Relaxed point defects in Ag2MgSiTe4 (I-42m)

Each is one defect in a periodic cell, named by the atoms that it adds and removes. Nearby atoms may have rearranged, and its site needn't be the most stable one. Unless it was free, the lattice is the bulk crystal's, which may come from another functional.

Na in place of one Mg atom (Ag32Mg15NaSi16Te64, charge -1), relaxed in r2SCAN+rVV10:
128
Lattice="12.5344 12.5344 0 -12.5344 12.5344 0 0 12.5344 12.5444" pbc="T T T"
Mg -0.002 6.232 0.004
Si 3.125 9.396 0.007
Mg -6.252 12.494 0.001
Mg -0.002 12.492 -0.001
Mg 6.251 12.49 0.006
Si -3.121 15.643 0.006
Mg 0.004 18.744 0
Na -0.009 24.993 0.007
Si 9.34 15.721 0.072
Mg -6.266 18.748 0.15
Si 3.203 21.863 0.082
Te -7.901 14.271 1.448
Te -1.701 20.471 1.444
Te 1.757 4.598 1.485
Te -1.671 7.962 1.504
Te 4.571 7.994 1.548
Te -4.542 10.832 1.525
Te 1.704 10.848 1.527
Te 7.962 10.8 1.475
Te -1.656 14.211 1.505
Te 4.591 14.228 1.505
Te 10.772 14.338 1.544
Te 1.721 17.097 1.527
Te 7.88 17.205 1.498
Te 4.705 20.388 1.482
Te -4.5 17.071 1.581
Te 1.847 23.266 1.604
Ag 0.039 3.185 3.084
Ag -3.145 6.304 3.134
Ag -6.273 9.416 3.146
Ag 9.398 12.538 3.05
Ag -9.345 12.631 3.068
Ag 6.26 15.723 3.147
Ag 3.167 18.846 3.145
Ag -0.059 21.958 3.061
Ag 3.115 6.318 3.164
Ag -0.024 9.453 3.153
Ag 6.253 9.481 3.165
Ag -3.113 12.566 3.155
Ag 3.136 12.581 3.151
Ag -6.286 15.692 3.167
Ag -0.01 15.695 3.153
Ag -3.076 18.855 3.167
Te 7.69 13.947 4.713
Te 11.089 17.357 4.73
Te -4.854 20.239 4.745
Te 1.39 20.24 4.711
Te -1.468 23.631 4.722
Te 4.801 23.643 4.735
Te 1.429 26.504 4.712
Te 1.401 7.72 4.786
Te -1.47 11.089 4.823
Te 4.784 11.101 4.804
Te -4.846 13.959 4.777
Te 1.416 13.972 4.797
Te -1.456 17.343 4.802
Te 4.785 17.339 4.806
Te -7.737 17.365 4.775
Te 7.706 20.249 4.793
Mg 9.408 15.622 6.204
Mg -3.123 21.909 6.236
Mg 3.127 21.896 6.203
Si 0.002 25.052 6.227
Si -0.003 12.521 6.322
Si 6.265 12.55 6.272
Mg -3.129 15.614 6.296
Mg 3.126 15.624 6.342
Si -6.268 18.792 6.272
Si 0.029 18.784 6.273
Si 6.266 18.781 6.273
Si 12.501 18.784 6.275
Mg -9.417 21.907 6.309
Si 6.265 25.022 6.274
Mg 3.127 28.15 6.252
Mg 9.405 21.897 6.351
Te 7.751 17.34 7.738
Te -4.789 23.638 7.741
Te 1.466 23.622 7.729
Te -1.414 26.507 7.749
Te 1.454 29.88 7.744
Te 1.467 11.099 7.824
Te 4.847 13.949 7.834
Te -1.423 13.978 7.839
Te -4.805 17.361 7.771
Te 1.445 17.36 7.815
Te -7.68 20.24 7.8
Te 4.831 20.25 7.757
Te 11.147 20.241 7.841
Te -1.408 20.253 7.76
Te 7.729 23.646 7.815
Te 4.843 26.494 7.771
Ag -6.24 15.679 9.387
Ag 6.287 15.72 9.403
Ag -3.115 18.842 9.38
Ag 3.143 18.843 9.416
Ag -9.456 18.855 9.378
Ag 9.361 18.851 9.405
Ag 6.273 21.948 9.403
Ag -6.255 22.015 9.382
Ag 0.021 21.976 9.392
Ag -3.131 25.11 9.391
Ag 3.108 25.101 9.392
Ag 0.007 28.233 9.395
Ag -0.027 15.725 9.473
Ag -12.469 21.957 9.487
Ag -9.401 25.078 9.492
Ag 9.356 25.161 9.471
Te 10.689 23.259 10.944
Te 1.754 14.327 11.016
Te 4.651 17.195 11.042
Te -4.572 20.523 10.995
Te 1.67 20.497 11.048
Te -1.706 23.376 11.021
Te 4.541 23.369 11.021
Te 1.655 26.746 11.043
Te -4.586 26.759 11.042
Te -1.72 29.635 11.021
Te 4.503 29.603 10.962
Te -1.756 17.131 11.064
Te 7.826 20.386 11.067
Te -7.959 23.341 11.073
Te 7.908 26.793 11.102
Te 1.708 33.005 11.104
Mg -6.278 18.754 12.395
Si 3.19 15.718 12.477
Si -3.127 21.924 12.54
Si 9.334 21.856 12.467
Si 3.124 28.178 12.541

Na in place of one Mg atom (Ag32Mg15NaSi16Te64, atomic moments summing to 0.7 μB), relaxed in r2SCAN+rVV10:
128
Lattice="12.5344 12.5344 0 -12.5344 12.5344 0 0 12.5344 12.5444" pbc="T T T"
Mg 0.003 6.268 0.014
Si 3.13 9.401 0.02
Mg -6.245 12.503 0.003
Mg -0.002 12.493 0.016
Mg 6.247 12.502 0.027
Si -3.119 15.642 0.016
Mg -0.008 18.75 0.022
Na -0.017 25.036 0.043
Si 9.329 15.738 0.094
Si 3.201 21.862 0.09
Mg -6.242 18.782 0.154
Te 1.751 4.604 1.483
Te -1.7 7.952 1.515
Te -4.555 10.823 1.524
Te 1.702 10.843 1.54
Te 7.945 10.79 1.487
Te -1.663 14.203 1.521
Te 4.583 14.238 1.512
Te -7.913 14.259 1.455
Te 1.717 17.094 1.532
Te 7.849 17.232 1.479
Te 4.706 20.365 1.462
Te -1.714 20.469 1.466
Te 4.569 7.988 1.561
Te 10.729 14.352 1.597
Te -4.518 17.06 1.585
Te 1.841 23.259 1.617
Ag 0.067 3.164 3.08
Ag -0.031 9.427 3.146
Ag 9.394 12.491 3.087
Ag -9.332 12.608 3.093
Ag 6.271 15.73 3.139
Ag 3.199 18.819 3.142
Ag -0.024 21.907 3.084
Ag 6.264 21.895 3.131
Ag 6.246 9.462 3.193
Ag -3.112 12.539 3.157
Ag 3.141 12.572 3.153
Ag -6.288 15.652 3.168
Ag -0.005 15.683 3.158
Ag -9.409 18.822 3.177
Ag -3.091 18.824 3.173
Ag 9.375 18.799 3.155
Te 7.691 13.95 4.714
Te 11.112 17.349 4.722
Te 1.431 20.212 4.733
Te -1.438 23.607 4.725
Te 4.833 23.621 4.73
Te 1.446 26.496 4.718
Te 1.421 7.723 4.781
Te -1.455 11.082 4.823
Te 4.793 11.109 4.817
Te -4.825 13.951 4.786
Te 1.429 13.97 4.808
Te -1.444 17.344 4.804
Te 4.798 17.328 4.825
Te -7.713 17.356 4.779
Te -4.842 20.231 4.764
Te 7.713 20.246 4.809
Mg 9.414 15.632 6.196
Mg -3.122 21.921 6.249
Mg 3.14 21.91 6.215
Si 0.006 25.054 6.234
Si 0 12.524 6.326
Si 6.261 12.571 6.287
Mg -3.125 15.635 6.307
Si -6.265 18.795 6.292
Si 0.032 18.784 6.288
Si 6.269 18.785 6.292
Si 12.511 18.796 6.267
Mg -9.408 21.919 6.316
Si 6.271 25.026 6.279
Mg 3.131 28.167 6.252
Mg 3.128 15.629 6.367
Mg 9.406 21.916 6.357
Te -4.799 23.641 7.747
Te 1.463 23.616 7.738
Te -1.417 26.507 7.75
Te 1.444 29.879 7.744
Te 1.439 11.072 7.838
Te -1.44 13.962 7.845
Te -4.817 17.35 7.797
Te 1.406 17.324 7.84
Te 7.736 17.315 7.752
Te -7.69 20.238 7.812
Te 4.817 20.235 7.778
Te 11.132 20.226 7.835
Te -1.406 20.254 7.771
Te 7.7 23.622 7.833
Te 4.833 26.489 7.769
Te 4.831 13.94 7.868
Ag -6.233 15.628 9.404
Ag 6.272 15.714 9.434
Ag -9.474 18.846 9.381
Ag -3.086 18.804 9.378
Ag 3.114 18.801 9.404
Ag 9.377 18.79 9.391
Ag 6.255 21.907 9.437
Ag -6.26 22.017 9.39
Ag 0.027 21.968 9.41
Ag -3.13 25.099 9.386
Ag 3.109 25.091 9.395
Ag 0.018 28.214 9.397
Ag -0.056 15.672 9.517
Ag -9.428 25.032 9.497
Ag 9.34 25.137 9.467
Ag 0.044 34.449 9.5
Te 4.497 29.581 10.935
Te 1.778 14.323 11.024
Te -4.54 20.529 10.963
Te 1.69 20.496 11.05
Te 10.714 23.276 10.972
Te -1.695 23.381 11.025
Te 4.552 23.371 11.037
Te 1.656 26.729 11.05
Te -4.574 26.755 11.045
Te -1.704 29.62 11.033
Te -1.74 17.131 11.095
Te 4.662 17.221 11.064
Te 7.872 20.379 11.058
Te -7.958 23.338 11.084
Te 7.924 26.779 11.12
Te 1.703 32.996 11.116
Mg -6.284 18.769 12.326
Si 3.203 15.736 12.484
Si -3.125 21.933 12.538
Si 9.339 21.868 12.482
Si 3.116 28.18 12.539

V in place of one Si atom (Ag12Mg6Si5Te24V, charge -1, atomic moments summing to 1.8 μB), loosely relaxed in r2SCAN+rVV10:
48
Lattice="3.1336 -9.4008 -6.2722 3.1336 9.4008 -6.2722 9.4008 -3.1336 6.2722" pbc="T T T"
Mg 6.247 -0.008 -12.456
Ag 6.196 -3.117 -9.46
Te 7.65 -4.784 -7.794
Te 4.739 -1.493 -7.813
Te 11.099 -1.447 -7.791
Te 7.785 1.498 -7.804
Te 4.822 4.817 -7.776
Si 6.254 -6.25 -6.279
Mg 9.385 -3.138 -6.279
V 6.266 -0.004 -6.255
Si 12.528 -0.013 -6.262
Si 6.267 6.258 -6.27
Mg 3.141 3.119 -6.237
Te 7.742 -7.687 -4.82
Te 11.069 -4.856 -4.825
Te 4.844 -4.787 -4.781
Te 11.091 1.419 -4.752
Te 7.712 4.83 -4.759
Te 7.793 -1.523 -4.736
Te 13.962 -1.411 -4.71
Te 4.762 1.51 -4.71
Te 4.861 7.701 -4.73
Ag 6.319 -9.344 -3.154
Ag 12.497 -3.186 -3.197
Ag 9.414 -6.266 -3.136
Ag 3.195 -6.233 -3.142
Ag 6.31 -3.15 -3.104
Ag 9.441 -0.068 -3.107
Ag 3.108 0.053 -3.1
Ag 12.53 3.122 -3.139
Ag 6.219 3.188 -3.111
Te 7.967 1.697 -1.58
Te 10.831 -7.973 -1.501
Te 7.979 -4.601 -1.477
Te 4.557 -1.706 -1.53
Te 10.877 -1.732 -1.479
Te 1.637 1.687 -1.457
Te 10.856 4.579 -1.495
Mg 6.274 0 -0.063
Mg 6.268 -6.279 -0.009
Mg 12.52 -6.257 -0.031
Si 9.415 -3.147 0.015
Si 9.388 3.112 -0.037
Te 10.846 -4.57 1.536
Te 7.957 -1.686 1.486
Te 10.811 1.672 1.471
Ag 6.287 -3.132 3.132
Ag 9.393 -0.005 3.136

V in place of one Si atom (Ag12Mg6Si5Te24V, charge -3, atomic moments summing to 2 μB), loosely relaxed in r2SCAN+rVV10:
48
Lattice="3.1336 -9.4008 -6.2722 3.1336 9.4008 -6.2722 9.4008 -3.1336 6.2722" pbc="T T T"
Mg 6.256 0.01 -12.463
Ag 6.15 -3.105 -9.433
Te 7.935 1.583 -7.954
Te 7.673 -4.755 -7.809
Te 4.727 -1.493 -7.788
Te 11.065 -1.473 -7.782
Te 4.807 4.784 -7.75
Si 12.513 -0.027 -6.285
V 6.336 0.132 -6.329
Si 6.276 6.243 -6.277
Si 6.265 -6.207 -6.22
Mg 9.332 -3.113 -6.247
Mg 3.158 3.082 -6.19
Te 7.849 -7.76 -4.868
Te 11.061 -4.838 -4.833
Te 4.772 -4.69 -4.777
Te 11.095 1.407 -4.76
Te 7.722 4.791 -4.771
Te 7.747 -1.531 -4.713
Te 13.929 -1.429 -4.721
Te 4.813 7.663 -4.745
Te 4.684 1.45 -4.639
Ag 6.357 -9.408 -3.274
Ag 3.165 -6.219 -3.188
Ag 12.508 -3.204 -3.167
Ag 9.413 -6.278 -3.15
Ag 6.321 -3.163 -3.063
Ag 9.435 -0.097 -3.13
Ag 12.521 3.11 -3.115
Ag 6.189 3.155 -3.139
Ag 3.052 0.024 -2.994
Te 7.986 1.704 -1.615
Te 10.823 -7.961 -1.467
Te 8.026 -4.596 -1.459
Te 4.577 -1.711 -1.513
Te 10.906 -1.707 -1.466
Te 10.848 4.585 -1.485
Te 1.596 1.726 -1.424
Mg 6.317 -6.262 -0.051
Mg 6.306 -0.008 -0.087
Mg 12.524 -6.235 -0.031
Si 9.372 3.108 -0.032
Si 9.465 -3.142 0.079
Te 7.898 -1.631 1.475
Te 10.806 1.667 1.463
Te 10.911 -4.651 1.567
Ag 6.27 -3.133 3.114
Ag 9.357 0.009 3.136

V in place of one Si atom (Ag12Mg6Si5Te24V, charge -2, atomic moments summing to 2.4 μB), loosely relaxed in r2SCAN+rVV10:
48
Lattice="3.1336 -9.4008 -6.2722 3.1336 9.4008 -6.2722 9.4008 -3.1336 6.2722" pbc="T T T"
Mg 6.245 -0.002 -12.419
Ag 6.166 -3.111 -9.435
Te 7.868 1.548 -7.904
Te 7.66 -4.782 -7.803
Te 4.747 -1.486 -7.784
Te 11.075 -1.453 -7.818
Te 4.82 4.796 -7.781
Si 6.257 -6.234 -6.283
Mg 9.355 -3.104 -6.267
Si 12.511 -0.019 -6.271
V 6.319 0.092 -6.298
Mg 9.414 3.105 -6.281
Si 6.279 6.243 -6.262
Mg 3.168 3.098 -6.221
Te 7.766 -7.679 -4.847
Te 4.853 -4.767 -4.785
Te 11.063 -4.837 -4.839
Te 7.731 4.78 -4.759
Te 7.757 -1.522 -4.724
Te 13.938 -1.43 -4.715
Te 11.084 1.42 -4.746
Te 4.713 1.462 -4.668
Te 4.812 7.681 -4.736
Ag 6.327 -9.377 -3.243
Ag 3.179 -6.228 -3.184
Ag 12.507 -3.211 -3.17
Ag 9.42 -6.257 -3.141
Ag 6.33 -3.153 -3.077
Ag 9.43 -0.084 -3.117
Ag 12.517 3.12 -3.117
Ag 6.2 3.153 -3.129
Ag 3.079 0.038 -3.031
Te 7.98 1.703 -1.585
Te 10.83 -7.956 -1.491
Te 7.988 -4.613 -1.454
Te 4.585 -1.702 -1.527
Te 10.884 -1.724 -1.474
Te 10.86 4.595 -1.476
Te 1.61 1.705 -1.432
Mg 6.292 0 -0.082
Mg 12.53 -6.238 -0.036
Si 9.432 -3.147 0.022
Si 9.389 3.117 -0.031
Te 7.959 -1.689 1.492
Te 10.817 1.667 1.462
Te 10.846 -4.578 1.559
Ag 6.275 -3.145 3.125
Ag 9.381 0.014 3.139

V in place of one Si atom (Ag12Mg6Si5Te24V, atomic moments summing to 1.1 μB), relaxed in r2SCAN+rVV10:
48
Lattice="3.1336 -9.4008 -6.2722 3.1336 9.4008 -6.2722 9.4008 -3.1336 6.2722" pbc="T T T"
Mg 6.261 -0.013 -12.513
Ag 6.203 -3.113 -9.453
Te 7.65 -4.782 -7.795
Te 11.082 -1.44 -7.787
Te 7.775 1.475 -7.761
Te 4.827 4.804 -7.783
Te 4.754 -1.492 -7.748
Si 6.261 -6.257 -6.273
Mg 9.414 -3.17 -6.28
V 6.268 -0.003 -6.267
Si 12.532 -0.021 -6.257
Si 6.266 6.251 -6.27
Te 7.739 -7.684 -4.799
Te 11.092 -4.864 -4.802
Te 4.878 -4.788 -4.75
Te 7.777 -1.502 -4.784
Te 4.778 1.489 -4.76
Te 7.699 4.813 -4.758
Te 13.991 -1.429 -4.733
Te 11.086 1.395 -4.74
Te 4.849 7.703 -4.748
Ag 6.308 -9.357 -3.165
Ag 12.53 -3.184 -3.187
Ag 9.423 -6.274 -3.131
Ag 3.196 -6.234 -3.144
Ag 6.329 -3.123 -3.087
Ag 9.437 -0.086 -3.087
Ag 3.127 0.053 -3.093
Ag 12.53 3.112 -3.141
Ag 6.214 3.171 -3.109
Te 7.953 1.68 -1.565
Te 10.831 -7.979 -1.491
Te 7.993 -4.597 -1.485
Te 10.89 -1.755 -1.478
Te 4.561 -1.706 -1.517
Te 1.657 1.709 -1.483
Te 10.845 4.571 -1.516
Mg 6.301 -6.262 0.016
Mg 12.502 -6.295 0.022
Si 9.417 -3.155 0.029
Mg 6.27 -0.012 -0.028
Mg 12.519 0.007 0.024
Si 9.39 3.11 -0.041
Te 7.959 -1.699 1.499
Te 10.805 1.683 1.485
Te 10.856 -4.563 1.556
Ag 6.262 -3.134 3.132
Ag 9.379 -0.001 3.132

V in place of one Si atom (Ag32Mg16Si15Te64V, charge +1), relaxed in r2SCAN+rVV10:
128
Lattice="12.5344 12.5344 0 -12.5344 12.5344 0 0 12.5344 12.5444" pbc="T T T"
Mg -0.009 6.26 0.001
Si 3.135 9.399 0.017
Mg -0.004 12.526 0.014
Mg 6.268 12.539 0.003
Si -3.135 15.663 0.014
Si 9.406 15.669 0.012
Mg -6.268 18.791 0.003
Mg 0.006 18.793 0
Mg 6.265 18.791 -0.001
Si 3.131 21.935 0.01
Te 1.72 4.59 1.499
Te -1.684 7.972 1.501
Te 4.587 7.961 1.514
Te -4.565 10.845 1.508
Te 1.701 10.844 1.519
Te 7.954 10.828 1.504
Te -7.946 14.245 1.495
Te -1.687 14.23 1.519
Te 4.571 14.228 1.5
Te 10.869 14.22 1.522
Te -4.57 17.108 1.515
Te 1.697 17.104 1.505
Te 7.969 17.109 1.516
Te -1.703 20.483 1.499
Te 4.578 20.493 1.51
Te 1.688 23.387 1.526
Ag 0.043 3.17 3.122
Ag -3.115 6.275 3.137
Ag 3.14 6.291 3.148
Ag -6.274 9.425 3.138
Ag 0.002 9.422 3.144
Ag 6.264 9.42 3.149
Ag 9.4 12.513 3.108
Ag -9.385 12.578 3.121
Ag -3.136 12.552 3.145
Ag 3.133 12.557 3.144
Ag -6.256 15.681 3.146
Ag 0.004 15.691 3.145
Ag 6.282 15.664 3.137
Ag -3.131 18.803 3.145
Ag 3.119 18.824 3.141
Ag -0.045 21.952 3.117
Te 7.707 20.243 4.748
Te 1.433 7.706 4.764
Te -1.45 11.094 4.77
Te 4.818 11.095 4.771
Te -4.838 13.972 4.77
Te 1.431 13.976 4.764
Te 7.728 13.951 4.753
Te 11.106 17.338 4.767
Te -7.701 17.368 4.769
Te -1.446 17.364 4.777
Te 4.817 17.353 4.751
Te -4.846 20.223 4.761
Te 1.411 20.267 4.753
Te -1.478 23.61 4.819
Te 4.799 23.64 4.768
Te 1.438 26.516 4.817
Si 6.265 18.799 6.25
Si 0 6.269 6.274
Si -0.001 12.532 6.272
Si 6.266 12.531 6.27
Mg -9.357 15.7 6.285
Mg -3.133 15.655 6.279
Mg 3.13 15.657 6.265
Mg 9.349 15.706 6.261
Si -6.268 18.796 6.295
Si -0.001 18.805 6.274
Mg -9.404 21.927 6.277
Mg -3.184 21.871 6.292
Mg 3.175 21.875 6.261
Mg 9.401 21.926 6.268
V -0.001 25.052 6.272
Si 6.266 25.064 6.275
Te 1.472 23.615 7.734
Te -1.437 26.525 7.719
Te 1.451 11.098 7.777
Te -1.429 13.978 7.782
Te 4.837 13.977 7.775
Te -4.819 17.351 7.796
Te 1.45 17.369 7.771
Te 7.699 17.376 7.781
Te -7.707 20.244 7.796
Te 4.847 20.229 7.785
Te 11.104 20.244 7.783
Te -1.411 20.267 7.798
Te -4.803 23.644 7.784
Te 7.717 23.631 7.777
Te 4.803 26.481 7.793
Te 1.426 29.871 7.782
Ag 0.005 9.424 9.405
Ag -3.126 12.557 9.404
Ag 3.143 12.552 9.403
Ag 0.002 15.693 9.401
Ag 6.258 15.683 9.401
Ag -3.121 18.824 9.406
Ag 3.137 18.81 9.405
Ag 9.402 18.827 9.401
Ag 6.287 21.945 9.399
Ag -6.26 21.959 9.411
Ag 0.043 21.954 9.437
Ag 3.148 25.032 9.445
Ag -3.136 25.119 9.415
Ag -0.04 28.228 9.429
Ag 6.256 28.19 9.408
Ag 3.118 31.342 9.408
Te 1.687 14.23 11.027
Te -1.696 17.104 11.039
Te 4.572 17.111 11.03
Te -4.579 20.494 11.038
Te 7.955 20.49 11.041
Te -7.974 23.375 11.041
Te -1.693 23.39 11.023
Te 4.592 23.353 11.047
Te 10.837 23.379 11.029
Te 1.671 26.747 11.025
Te -4.586 26.777 11.047
Te 7.966 26.76 11.048
Te 4.568 29.639 11.027
Te -1.719 29.653 11.046
Te 1.684 33.036 11.046
Te 1.705 20.485 11.051
Mg 0.004 12.527 12.532
Si 3.134 15.667 12.529
Si -3.136 21.938 12.537
Si 9.403 21.935 12.532
Mg -6.268 25.054 12.542
Si 3.129 28.201 12.532

Fe in place of one Si atom (Ag12FeMg6Si5Te24, charge -2, atomic moments summing to 3.6 μB), relaxed in r2SCAN+rVV10:
48
Lattice="3.1336 -9.4008 -6.2722 3.1336 9.4008 -6.2722 9.4008 -3.1336 6.2722" pbc="T T T"
Mg 6.253 -0.009 -12.407
Ag 6.179 -3.096 -9.434
Te 7.654 -4.782 -7.796
Te 4.748 -1.465 -7.798
Te 11.094 -1.452 -7.796
Te 7.774 1.475 -7.796
Te 4.833 4.79 -7.767
Si 6.249 -6.237 -6.286
Fe 6.269 -0.004 -6.264
Si 12.523 -0.015 -6.265
Mg 9.385 3.092 -6.321
Si 6.275 6.244 -6.267
Mg 9.359 -3.113 -6.246
Mg 3.169 3.093 -6.176
Te 7.748 -7.694 -4.848
Te 4.845 -4.77 -4.79
Te 11.067 -4.843 -4.826
Te 7.787 -1.49 -4.757
Te 11.094 1.427 -4.754
Te 7.722 4.813 -4.759
Te 13.954 -1.401 -4.696
Te 4.773 1.467 -4.717
Te 4.875 7.685 -4.715
Ag 6.313 -9.32 -3.154
Ag 12.506 -3.194 -3.172
Ag 9.401 -6.261 -3.147
Ag 3.234 -6.247 -3.144
Ag 6.334 -3.112 -3.128
Ag 9.437 -0.085 -3.117
Ag 3.089 0.074 -3.103
Ag 12.542 3.105 -3.113
Ag 6.189 3.165 -3.135
Te 7.977 1.709 -1.6
Te 10.823 -7.971 -1.504
Te 7.97 -4.592 -1.478
Te 4.543 -1.711 -1.546
Te 10.887 -1.718 -1.461
Te 10.874 4.581 -1.47
Te 1.614 1.688 -1.442
Mg 12.539 -6.231 -0.075
Mg 6.277 0.001 -0.111
Si 9.422 -3.149 0.011
Si 9.383 3.112 -0.027
Te 10.839 -4.583 1.537
Te 7.941 -1.689 1.471
Te 10.814 1.678 1.476
Ag 6.293 -3.148 3.145
Ag 9.379 -0.007 3.125

Fe in place of one Si atom (Ag12FeMg6Si5Te24, atomic moments summing to 3.6 μB), relaxed in r2SCAN+rVV10:
48
Lattice="3.1336 -9.4008 -6.2722 3.1336 9.4008 -6.2722 9.4008 -3.1336 6.2722" pbc="T T T"
Mg 6.263 -0.001 -12.486
Ag 6.189 -3.112 -9.438
Te 7.669 -4.772 -7.807
Te 4.763 -1.482 -7.761
Te 11.06 -1.427 -7.786
Te 7.758 1.484 -7.77
Te 4.83 4.785 -7.774
Si 6.258 -6.249 -6.282
Mg 9.378 -3.113 -6.251
Fe 6.271 -0.001 -6.302
Si 12.52 -0.015 -6.254
Si 6.262 6.241 -6.26
Mg 3.151 3.108 -6.22
Te 7.751 -7.671 -4.823
Te 4.877 -4.771 -4.777
Te 11.087 -4.841 -4.812
Te 7.732 -1.446 -4.765
Te 7.704 4.812 -4.75
Te 13.974 -1.421 -4.722
Te 4.809 1.436 -4.747
Te 11.083 1.411 -4.739
Te 4.848 7.697 -4.733
Ag 6.295 -9.322 -3.174
Ag 3.215 -6.235 -3.16
Ag 12.529 -3.19 -3.166
Ag 9.426 -6.258 -3.135
Ag 6.332 -3.099 -3.099
Ag 9.426 -0.087 -3.098
Ag 3.122 0.054 -3.103
Ag 6.193 3.145 -3.132
Ag 12.538 3.102 -3.129
Ag 9.383 6.277 -3.126
Te 7.964 1.699 -1.577
Te 10.82 -7.986 -1.506
Te 7.978 -4.591 -1.496
Te 4.542 -1.715 -1.525
Te 10.888 -1.739 -1.48
Te 1.651 1.707 -1.488
Te 10.86 4.587 -1.515
Mg 6.269 -0.014 -0.057
Mg 6.284 -6.274 -0.006
Mg 12.504 -6.284 -0.018
Si 9.41 -3.16 0.024
Si 9.394 3.13 -0.047
Te 10.851 -4.575 1.541
Te 7.951 -1.7 1.489
Te 10.807 1.688 1.475
Ag 9.378 -0.002 3.12

Fe in place of one Si atom (Ag12FeMg6Si5Te24, charge +2, atomic moments summing to 2.2 μB), loosely relaxed in r2SCAN+rVV10:
48
Lattice="3.1336 -9.4008 -6.2722 3.1336 9.4008 -6.2722 9.4008 -3.1336 6.2722" pbc="T T T"
Mg 6.28 -0.004 -12.514
Ag 6.159 -3.082 -9.415
Te 7.652 -4.775 -7.824
Te 11.061 -1.413 -7.778
Te 4.829 4.795 -7.795
Te 4.773 -1.436 -7.711
Te 7.758 1.446 -7.735
Si 6.271 -6.253 -6.286
Mg 9.429 -3.177 -6.289
Fe 6.277 0.006 -6.284
Si 6.246 6.249 -6.274
Si 12.537 -0.01 -6.247
Te 7.728 -7.672 -4.788
Te 4.892 -4.767 -4.756
Te 11.101 -4.849 -4.786
Te 7.739 -1.47 -4.833
Te 4.813 1.465 -4.82
Te 7.685 4.79 -4.77
Te 14.014 -1.404 -4.721
Te 11.062 1.394 -4.731
Te 4.831 7.688 -4.73
Ag 6.285 -9.35 -3.177
Ag 12.554 -3.164 -3.186
Ag 9.435 -6.279 -3.143
Ag 3.238 -6.239 -3.122
Ag 6.341 -3.083 -3.106
Ag 9.412 -0.118 -3.108
Ag 3.157 0.087 -3.136
Ag 6.206 3.145 -3.126
Ag 12.518 3.11 -3.146
Ag 9.351 6.252 -3.124
Te 7.953 1.672 -1.558
Te 10.833 -7.977 -1.498
Te 8.004 -4.582 -1.527
Te 10.897 -1.75 -1.475
Te 4.538 -1.71 -1.537
Te 1.669 1.719 -1.503
Te 10.845 4.581 -1.515
Mg 12.491 -6.295 0.024
Mg 6.325 -6.242 -0.001
Si 9.404 -3.156 0.032
Mg 6.245 -0.018 -0.032
Mg 12.499 0.044 0.029
Si 9.393 3.121 -0.045
Te 7.922 -1.719 1.496
Te 10.787 1.696 1.52
Te 10.861 -4.559 1.562
Ag 9.347 -0.028 3.119

Fe in place of one Si atom (Ag12FeMg6Si5Te24, charge -4, atomic moments summing to 3.6 μB), relaxed in r2SCAN+rVV10:
48
Lattice="3.1336 -9.4008 -6.2722 3.1336 9.4008 -6.2722 9.4008 -3.1336 6.2722" pbc="T T T"
Mg 6.266 0.034 -12.46
Ag 6.183 -3.088 -9.432
Te 7.673 -4.757 -7.786
Te 11.057 -1.452 -7.789
Te 4.765 -1.449 -7.787
Te 7.787 1.494 -7.818
Te 4.808 4.764 -7.751
Fe 6.285 0.039 -6.286
Si 6.257 -6.227 -6.229
Mg 9.346 -3.092 -6.233
Si 12.496 -0.008 -6.237
Mg 3.179 3.077 -6.178
Si 6.286 6.222 -6.212
Te 7.816 -7.777 -4.854
Te 11.075 -4.83 -4.822
Te 4.765 -4.708 -4.797
Te 7.755 -1.474 -4.753
Te 11.032 1.479 -4.762
Te 7.805 4.712 -4.757
Te 4.778 7.746 -4.756
Te 13.982 -1.447 -4.734
Te 4.78 1.452 -4.706
Ag 6.285 -9.344 -3.201
Ag 9.405 -6.284 -3.171
Ag 3.203 -6.246 -3.161
Ag 12.517 -3.175 -3.162
Ag 6.325 -3.135 -3.122
Ag 9.435 -0.093 -3.119
Ag 3.105 0.031 -3.079
Ag 12.536 3.096 -3.105
Ag 6.189 3.162 -3.121
Ag 9.397 6.263 -3.133
Te 7.991 1.714 -1.582
Te 10.817 -7.966 -1.491
Te 8.003 -4.597 -1.498
Te 4.574 -1.717 -1.522
Te 10.892 -1.712 -1.45
Te 1.627 1.709 -1.477
Te 10.874 4.6 -1.474
Mg 6.28 -6.292 -0.092
Mg 12.541 -6.231 -0.097
Mg 6.288 -0.009 -0.118
Si 9.4 3.125 -0.023
Si 9.436 -3.161 0.08
Te 10.92 -4.673 1.544
Te 7.865 -1.632 1.472
Te 10.819 1.675 1.483
Ag 9.349 -0.008 3.117

Fe in place of one Si atom (Ag12FeMg6Si5Te24, charge -3, atomic moments summing to 4.1 μB), relaxed in r2SCAN+rVV10:
48
Lattice="3.1336 -9.4008 -6.2722 3.1336 9.4008 -6.2722 9.4008 -3.1336 6.2722" pbc="T T T"
Mg 6.269 0.015 -12.468
Ag 6.191 -3.102 -9.452
Te 7.662 -4.766 -7.792
Te 4.763 -1.467 -7.811
Te 11.086 -1.462 -7.754
Te 7.78 1.486 -7.789
Te 4.812 4.802 -7.737
Fe 6.272 -0.004 -6.268
Si 12.529 -0.012 -6.255
Si 6.275 6.26 -6.26
Si 6.25 -6.232 -6.221
Mg 9.343 -3.127 -6.231
Mg 3.155 3.085 -6.179
Te 7.812 -7.784 -4.847
Te 11.064 -4.859 -4.817
Te 4.751 -4.718 -4.785
Te 11.085 1.431 -4.756
Te 7.729 4.82 -4.764
Te 7.765 -1.5 -4.744
Te 13.966 -1.416 -4.706
Te 4.775 1.468 -4.724
Te 4.863 7.713 -4.727
Ag 9.392 -6.3 -3.153
Ag 12.51 -3.198 -3.181
Ag 6.322 -9.328 -3.134
Ag 3.206 -6.239 -3.119
Ag 6.31 -3.151 -3.123
Ag 9.441 -0.104 -3.124
Ag 3.096 0.062 -3.102
Ag 12.547 3.112 -3.129
Ag 6.184 3.177 -3.141
Te 7.983 1.712 -1.619
Te 10.827 -7.97 -1.484
Te 7.998 -4.595 -1.494
Te 4.55 -1.713 -1.535
Te 10.9 -1.722 -1.462
Te 1.619 1.702 -1.47
Te 10.868 4.589 -1.489
Mg 6.274 -6.28 -0.075
Mg 12.547 -6.226 -0.078
Mg 6.284 0.002 -0.111
Si 9.381 3.115 -0.039
Si 9.436 -3.153 0.067
Te 10.913 -4.65 1.532
Te 7.88 -1.623 1.455
Te 10.806 1.68 1.474
Ag 6.288 -3.114 3.134
Ag 9.358 -0.009 3.119
